Relaxed structures from a DFT study of a free-standing (110) film of 8 cation layers cut from monoclinic (P21/c) HfO2; with 1 HF taken up on each face per 38 Å² cell

They can include metastable forms, forms that only their symmetry keeps from distorting, and reference structures, such as a clean host or a free molecule. Many lattices were held, and may come from another functional. Learned potentials proposed many of the starting structures, and made any amorphous part.

A film (2 F, 2 H, 16 Hf and 32 O atoms), relaxed in r2SCAN+rVV10:
52
Lattice="5.2489 0 0 -0.8223 7.2154 0 0 0 30.2" pbc="T T F"
F 4.401 4.219 6.988
H 1.732 6.049 7.865
O 0.557 1.951 8.704
O 3.289 2.05 8.665
O 1.982 6.486 8.683
Hf 4.62 3.665 8.827
Hf 4.539 0.437 9.183
O -0.645 5.803 9.221
O 1.114 4.074 9.921
Hf 1.984 2.242 10.246
Hf 1.015 6.005 10.535
O 3.678 3.492 10.652
O 3.277 0.472 10.819
O 0.657 0.565 10.808
O -0.291 5.488 12.209
O 2.315 5.558 12.182
O 1.885 2.685 12.31
Hf 4.557 0.036 12.489
Hf 3.636 3.836 12.637
O 4.502 2.015 12.976
O 1.071 0.311 13.627
Hf 1.1 5.697 13.948
Hf 1.033 2.299 14.124
O 2.876 6.852 14.272
O 2.424 4 14.428
O -0.198 4.065 14.355
O 2.324 1.834 15.773
O 4.946 1.769 15.846
O 1.05 6.198 15.928
Hf 3.716 3.534 16.077
Hf 3.649 0.136 16.253
O 3.677 5.523 16.574
O 0.246 3.818 17.225
Hf 1.112 1.997 17.564
Hf 0.191 5.798 17.711
O 2.863 3.149 17.891
O 2.433 0.275 18.019
O 5.04 0.346 17.992
O 4.091 5.269 19.393
O 1.471 5.362 19.382
O 1.07 2.342 19.549
Hf 2.911 7.044 19.666
Hf 2.765 3.592 19.955
O 3.634 1.76 20.279
O 0.143 0.031 20.98
Hf 0.208 5.397 21.018
Hf 0.129 2.169 21.374
O 1.459 3.784 21.536
O 4.191 3.883 21.497
O 1.943 6.563 21.518
H 2.193 7 22.336
F 0.351 1.615 23.212
